Relaxed structures: amorphous Fe67Si20Zr7Ta6

A learned potential made each cell by melting and quenching, and DFT then relaxed it at 0 K.

A cell of the glass, with its volume free (67 Fe, 20 Si, 6 Ta and 7 Zr atoms), relaxed in r2SCAN:
100
Lattice="10.9004 0 0 0 10.9004 0 0 0 10.9004" pbc="T T T"
Fe 10.446 7.095 0.076
Fe 7.729 10.471 0.095
Si 7.951 6.482 0.333
Fe 4.164 1.477 0.438
Fe 2.964 3.695 0.474
Fe 6.339 8.243 0.558
Fe 5.274 10.309 0.614
Fe 0.651 3.152 0.924
Ta 5.235 5.946 0.967
Fe 2.403 7.082 0.968
Fe 0.681 0.037 1.136
Fe 7.402 4.327 1.069
Si 2.94 10.132 1.087
Si 9.333 2.956 1.345
Fe 8.724 8.408 1.415
Zr 6.895 1.759 1.471
Si 9.266 10.752 1.872
Fe 2.282 1.407 2.14
Fe 4.655 3.157 2.098
Ta 0.563 8.493 2.187
Fe 0.725 5.479 2.408
Fe 9.193 6.156 2.471
Ta 4.269 8.421 2.549
Fe 3.301 5.636 2.593
Si 4.591 0.685 2.678
Si 6.915 7.329 2.721
Si 2.271 3.582 2.793
Zr 6.817 10.083 2.855
Fe 0.027 2.713 3.187
Si 6.386 4.57 3.196
Fe 0.021 0.174 3.388
Fe 8.515 3.568 3.377
Fe 2.693 10.375 3.608
Fe 8.665 1.214 3.826
Si 2.253 7.105 4.03
Fe 5.116 6.468 4.062
Zr 9.028 8.674 4.063
Fe 4.196 4.151 4.158
Fe 3.388 1.968 4.349
Si 10.165 4.752 4.445
Fe 10.808 6.91 4.471
Zr 6.142 1.946 4.735
Fe 7.734 6.203 4.821
Fe 4.889 10.363 4.784
Si 1.327 1.199 4.9
Fe 1.746 4.523 4.915
Fe 6.269 8.414 4.875
Ta 1.051 9.306 5.091
Fe 10.264 2.403 5.462
Fe 3.717 8.339 5.55
Si 9.614 10.877 5.512
Fe 8.289 3.852 5.737
Fe 5.956 4.658 5.656
Fe 3.607 5.777 5.835
Fe 7.287 10.385 5.798
Fe 4.018 3.239 6.351
Fe 9.552 6.326 6.548
Si 5.611 6.894 6.501
Fe 9.936 8.74 6.519
Zr 3.212 0.237 6.618
Fe 8.345 1.652 6.682
Fe 0.096 4.325 6.712
Ta 1.343 6.957 6.685
Fe 1.617 2.466 6.912
Fe 0.438 0.149 6.97
Fe 7.663 8.166 7.208
Fe 5.818 0.526 7.418
Fe 7.35 5.577 7.355
Fe 5.084 9.124 7.351
Ta 6.521 2.982 7.738
Si 2.437 4.776 7.691
Fe 4.965 4.981 8.018
Fe 3.747 7.093 7.971
Fe 2.265 9.083 8.022
Si 10.406 1.974 8.111
Fe 9.085 3.963 8.125
Zr 8.686 10.682 8.42
Fe 0.123 5.597 8.701
Fe 10.628 8.28 8.665
Zr 3.668 2.486 8.851
Fe 8.84 6.403 8.971
Fe 6.13 7.046 9.071
Fe 0.855 0.015 9.203
Fe 0.972 3.399 9.321
Fe 1.835 7.034 9.36
Si 6.145 9.599 9.377
Fe 3.733 10.596 9.483
Si 7.211 4.774 9.599
Fe 6.11 1.133 9.753
Fe 8.274 8.436 9.815
Fe 3.581 5.478 9.924
Fe 8.121 2.558 10.013
Fe 4.067 8.269 10.26
Fe 5.487 3.527 10.521
Fe 1.525 8.986 10.532
Fe 10.134 1.359 10.621
Si 1.882 1.532 10.646
Fe 9.643 4.641 10.617
Si 10.129 9.638 10.677
Si 1.165 5.278 10.882

A cell of the glass, with its volume free (67 Fe, 20 Si, 6 Ta and 7 Zr atoms), relaxed in r2SCAN:
100
Lattice="10.9132 0 0 0 10.9132 0 0 0 10.9132" pbc="T T T"
Fe 4.531 8.834 0.041
Fe 1.352 2.865 0.221
Fe 7.772 5.708 0.328
Zr 4.757 6.034 0.327
Fe 10.547 4.589 0.364
Fe 3.165 1.28 0.566
Fe 3.702 3.647 0.666
Fe 0.723 6.708 0.741
Fe 9.591 10.389 0.724
Fe 8.75 8.139 0.851
Fe 6.42 3.872 1.033
Zr 7.79 1.489 1.483
Fe 5.403 10.797 1.459
Fe 1.195 0.311 1.709
Si 3.236 9.992 1.656
Si 0.042 8.69 1.825
Fe 2.369 5.342 1.927
Fe 6.132 8.052 1.88
Fe 8.78 3.973 2.035
Fe 9.632 6.213 1.981
Fe 2.891 7.694 1.965
Fe 4.994 2.219 2.104
Fe 10.592 2.196 2.058
Fe 7.566 9.888 2.362
Fe 2.289 2.878 2.749
Fe 4.63 4.613 2.724
Fe 6.888 5.797 2.656
Si 0.209 4.493 2.783
Si 9.906 10.842 2.947
Si 8.477 7.726 3.226
Fe 3.422 0.727 3.32
Fe 1.645 9.483 3.322
Si 6.808 3.445 3.408
Fe 4.648 6.788 3.414
Fe 6.289 1.021 3.753
Fe 0.825 0.971 3.973
Zr 5.046 9.486 4.029
Zr 0.309 7.047 4.054
Fe 4.482 2.941 4.247
Si 2.834 7.772 4.419
Fe 6.676 7.399 4.567
Si 8.129 9.909 4.646
Zr 8.993 1.867 4.717
Ta 2.696 5.023 4.824
Zr 8.717 5.141 4.776
Fe 0.406 3.453 4.868
Fe 5.716 5.073 5.075
Fe 10.686 9.872 5.087
Fe 2.44 2.104 5.233
Fe 4.593 1.029 5.542
Fe 8.823 7.841 5.607
Fe 6.492 2.81 5.699
Ta 2.469 10.121 5.678
Fe 6.839 0.388 6.021
Si 0.525 1.02 6.289
Fe 0.438 5.533 6.362
Ta 4.53 7.422 6.356
Fe 4.01 3.428 6.516
Fe 6.884 8.954 6.481
Fe 2.006 7.532 6.642
Si 7.096 6.558 6.734
Si 10.679 7.969 6.772
Fe 9.183 10.581 6.843
Si 9.837 3.736 6.887
Si 4.893 10.096 6.944
Fe 1.43 3.145 7.161
Fe 3.153 0.986 7.388
Si 8.098 1.788 7.415
Fe 7.443 4.171 7.388
Fe 2.552 5.287 7.609
Fe 9.327 5.998 7.617
Fe 5.228 5.103 7.663
Fe 5.616 1.959 7.865
Ta 0.657 10.014 8.084
Fe 10.387 1.872 8.245
Fe 3.13 9.082 8.304
Fe 6.903 10.742 8.354
Fe 0.802 6.995 8.727
Fe 5.668 8.492 8.655
Zr 8.657 8.544 8.663
Fe 3.835 6.791 8.795
Fe 0.3 4.46 8.869
Fe 7.056 6.129 9.002
Si 1.814 1.488 9.135
Ta 3.592 3.348 9.102
Fe 9.079 0.219 9.4
Fe 8.796 4.19 9.417
Ta 4.502 0.072 9.47
Si 6.202 3.961 9.549
Fe 7.637 2.076 9.655
Fe 9.718 6.489 10.038
Si 2.136 5.222 10.277
Fe 0.097 8.792 10.336
Si 2.459 7.746 10.428
Fe 2.192 10.074 10.366
Fe 0.336 0.557 10.48
Si 6.767 7.806 10.579
Fe 5.504 1.941 10.672
Si 9.815 2.393 10.659
Fe 7.039 10.158 10.701

A cell of the glass, with its volume free (67 Fe, 20 Si, 6 Ta and 7 Zr atoms), relaxed in r2SCAN:
100
Lattice="10.9022 0 0 0 10.9022 0 0 0 10.9022" pbc="T T T"
Fe 4.009 7.023 0.026
Si 2.515 0.802 0.072
Fe 7.72 9.233 0.307
Fe 1.836 7.885 0.45
Fe 5.78 0.189 0.595
Fe 8.319 0.73 0.559
Fe 4.338 2.339 0.624
Si 3.589 9.572 0.556
Si 3.308 4.601 0.691
Fe 10.079 5.311 0.696
Ta 10.256 8.214 0.851
Si 9.622 2.912 1.026
Si 7.877 6.718 1.191
Fe 5.787 5.26 1.424
Fe 6.602 2.6 1.455
Fe 1.228 10.265 1.453
Zr 1.53 2.544 1.921
Zr 5.616 8.353 1.969
Fe 3.975 0.488 2.148
Fe 8.185 4.513 2.085
Si 9.772 10.561 2.082
Ta 1.201 6.072 2.156
Fe 3.643 6.268 2.339
Fe 2.9 8.622 2.638
Fe 7.047 10.696 2.629
Fe 4.294 3.494 2.734
Fe 8.347 8.548 2.664
Fe 9.59 6.438 2.883
Fe 10.552 4.012 3.069
Zr 8.64 1.949 3.411
Si 2.133 10.834 3.423
Fe 7.068 6.485 3.569
Ta 0.154 8.611 3.56
Si 5.667 1.674 3.715
Fe 6.56 3.888 3.667
Fe 2.482 4.486 4.023
Fe 0.035 0.587 4.134
Si 4.938 5.464 4.066
Fe 8.885 10.133 4.309
Si 8.659 4.759 4.41
Fe 2.255 7.08 4.418
Fe 3.18 1.826 4.459
Fe 4.577 7.753 4.498
Fe 6.767 8.843 4.521
Ta 4.49 10.27 4.551
Si 1.006 2.802 4.834
Fe 0.268 5.55 4.76
Fe 8.936 7.49 5.054
Fe 6.933 0.304 5.202
Fe 1.891 9.484 5.236
Fe 4.747 3.474 5.377
Fe 7.355 2.696 5.704
Fe 9.842 3.172 5.75
Fe 6.789 5.1 5.993
Fe 10.399 9.494 5.996
Fe 9.283 0.902 6.153
Fe 5.033 1.383 6.291
Fe 0.768 7.333 6.328
Fe 0.852 0.628 6.364
Zr 3.626 5.794 6.39
Fe 6.139 7.455 6.405
Fe 9.465 5.549 6.494
Fe 3.474 8.444 6.594
Fe 7.997 9.546 6.6
Fe 2.537 2.288 6.853
Si 3.148 10.833 6.851
Fe 5.508 9.824 7.22
Zr 0.976 4.601 7.426
Si 7.127 1.014 7.478
Fe 9.547 7.739 7.534
Fe 1.209 9.284 7.674
Fe 6.469 3.311 7.866
Si 4.134 3.505 7.884
Fe 8.901 3.597 7.882
Fe 0.041 2.1 8.089
Fe 7.794 6.06 8.08
Si 5.646 5.444 8.291
Si 2.293 7.131 8.418
Fe 4.694 7.526 8.433
Fe 7.174 8.39 8.509
Fe 1.718 0.548 8.69
Zr 9.68 10.271 8.695
Zr 4.586 0.982 9.003
Si 9.956 5.54 9.02
Fe 3.243 9.358 9.023
Fe 3.493 5.364 9.261
Fe 0.243 7.603 9.326
Fe 7.119 10.593 9.342
Si 9.095 1.948 9.564
Ta 2.255 2.981 9.685
Si 8.739 7.46 9.857
Fe 6.807 2.014 9.979
Fe 10.73 3.604 9.965
Fe 5.212 3.918 10.076
Fe 5.412 9.156 10.056
Si 1.012 9.723 10.11
Ta 7.805 4.504 10.342
Fe 6.341 6.761 10.264
Fe 1.317 5.613 10.36
Fe 0.04 1.018 10.862

A cell of the glass, with its volume free (67 Fe, 20 Si, 6 Ta and 7 Zr atoms), relaxed in r2SCAN:
100
Lattice="10.9122 0 0 0 10.9122 0 0 0 10.9122" pbc="T T T"
Si 1.306 10.205 0.146
Fe 10.103 0.215 0.193
Ta 5.792 2.853 0.195
Si 1.363 3.796 0.304
Fe 10.232 5.228 0.363
Fe 7.904 1.427 0.539
Fe 6.195 7.026 0.51
Si 3.539 1.685 0.865
Fe 3.633 4.142 0.996
Si 9.361 8.829 1.127
Fe 0.168 7.353 1.179
Fe 2.372 8.262 1.177
Fe 0.935 1.482 1.341
Si 4 6.41 1.405
Fe 8.22 3.607 1.538
Ta 5.81 0.195 1.647
Fe 5.865 4.899 1.555
Fe 4.656 8.704 1.638
Fe 1.776 5.617 2.014
Fe 7.076 8.794 2.052
Si 9.617 1.741 2.205
Fe 10.8 3.838 2.2
Fe 0.086 10.292 2.247
Zr 8.378 6.277 2.297
Fe 2.309 2.984 2.476
Fe 8.518 10.621 2.514
Zr 2.785 10.716 2.852
Fe 7.298 1.884 2.997
Fe 4.825 2.323 2.97
Fe 5.764 6.898 3.177
Si 1.195 8.322 3.269
Si 6.772 4.147 3.461
Fe 3.409 7.553 3.456
Fe 9.65 8.533 3.485
Fe 10.881 6.173 3.568
Fe 0.52 1.717 3.817
Zr 4.054 4.804 3.863
Fe 5.142 9.283 3.946
Fe 1.303 4.302 4.217
Zr 9.364 3.816 4.366
Fe 7.303 8.289 4.548
Si 2.729 2.305 4.615
Fe 0.374 10.152 4.618
Ta 7.102 0.035 4.762
Fe 4.626 0.623 4.868
Si 9.081 6.768 5.101
Fe 6.94 5.708 5.229
Fe 2.945 9.19 5.205
Fe 0.346 7.776 5.403
Si 9.971 1.11 5.607
Fe 2.464 6.718 5.592
Fe 4.972 7.154 5.755
Zr 6.769 2.922 5.923
Fe 1.644 0.634 5.965
Si 0.273 5.453 6.002
Fe 0.515 2.938 6.101
Zr 9.285 9.448 6.346
Fe 5.594 9.39 6.407
Fe 4.059 2.437 6.521
Fe 2.503 4.347 6.494
Si 4.843 4.793 6.464
Fe 8.831 4.966 6.736
Fe 7.487 7.559 6.922
Si 3.595 10.804 6.934
Fe 1.13 9.265 7.024
Fe 8.101 0.813 7.063
Fe 5.765 0.799 7.289
Fe 3.41 8.323 7.445
Fe 9.841 7.015 7.528
Si 9.372 2.853 7.551
Fe 1.351 6.844 7.742
Si 2.105 2.14 7.802
Fe 10.866 1.048 8.04
Ta 6.707 5.387 8.123
Fe 3.613 5.976 8.198
Fe 7.249 9.694 8.34
Fe 5.302 3.225 8.396
Si 5.665 7.744 8.459
Zr 0.656 4.346 8.577
Fe 1.933 10.661 8.727
Fe 4.61 9.876 8.771
Fe 9.113 5.051 9.046
Fe 7.58 2.91 9.141
Si 8.774 0.616 9.226
Fe 3.967 1.302 9.172
Fe 10.407 9.409 9.252
Fe 3.22 3.694 9.531
Fe 1.814 8.391 9.588
Fe 6.308 0.711 9.668
Si 10.839 6.866 9.691
Ta 8.255 7.537 9.934
Fe 1.613 1.713 10.029
Fe 4.952 5.367 10.167
Fe 4.011 7.732 10.21
Ta 9.933 2.754 10.511
Fe 2.224 6.026 10.455
Fe 5.961 9.17 10.537
Si 7.52 5.069 10.744
Fe 7.972 10.058 10.827
Fe 3.678 10.379 10.885
